Relaxed surfaces of MnO2 (I4/m)

Miller indices refer to the conventional cell with roughly a = 9.7 Å, c = 2.9 Å. A slab's termination, or an adsorbate's site, needn't be the most stable one. Unless it was free, the lattice is the bulk crystal's, which may come from another functional.

A (110) slab (8 Mn and 16 O atoms), relaxed in r2SCAN+rVV10+U:
24
Lattice="2.8574 0 0 1.4287 6.8445 0 0 0 27.3175" pbc="T T F"
O 1.429 4.4 7.185
Mn 2.857 3.726 8.078
O 1.429 2.621 8.741
O 2.857 0.385 9.256
O 2.857 4.899 9.46
Mn 1.429 1.342 10.07
Mn 1.429 5.709 10.392
O 2.857 2.143 10.992
O 2.857 6.617 11.223
O 1.429 4.341 11.682
Mn 2.857 3.366 12.416
O 1.429 2.464 13.286
O 2.857 4.38 14.031
Mn 1.429 3.479 14.901
O 2.857 2.503 15.635
O 1.429 0.227 16.095
O 1.429 4.701 16.326
Mn 2.857 1.135 16.925
Mn 2.857 5.502 17.247
O 1.429 1.946 17.857
O 1.429 6.46 18.062
O 2.857 4.224 18.576
Mn 1.429 3.119 19.24
O 2.857 2.444 20.133

A (110) slab (12 Mn and 24 O atoms), relaxed in r2SCAN+rVV10+U with the first 14 atoms held:
36
Lattice="2.8574 0 0 1.4287 6.8445 0 0 0 34.162" pbc="T T F"
O 1.429 2.447 13.333
O 2.857 4.398 13.984
Mn 1.429 3.538 14.896
O 2.857 2.604 15.678
O 1.429 0.326 16.106
O 1.429 4.825 16.263
Mn 2.857 1.237 16.965
Mn 2.857 5.607 17.197
O 1.429 2.019 17.899
O 1.429 6.519 18.056
O 2.857 4.24 18.484
Mn 1.429 3.306 19.266
O 2.857 2.447 20.178
O 1.429 4.398 20.829
O 1.429 4.288 7.171
Mn 2.857 3.637 8.081
O 1.429 2.554 8.777
O 2.857 0.322 9.266
O 2.857 4.84 9.437
Mn 1.429 1.267 10.095
Mn 1.429 5.634 10.381
O 2.857 2.047 11.032
O 2.857 6.529 11.224
O 1.429 4.253 11.651
Mn 2.857 3.31 12.422
Mn 2.857 3.535 21.74
O 1.429 2.591 22.511
O 2.857 0.315 22.938
O 2.857 4.797 23.13
Mn 1.429 1.211 23.781
Mn 1.429 5.578 24.067
O 2.857 2.004 24.725
O 2.857 6.522 24.896
O 1.429 4.29 25.385
Mn 2.857 3.207 26.081
O 1.429 2.557 26.991
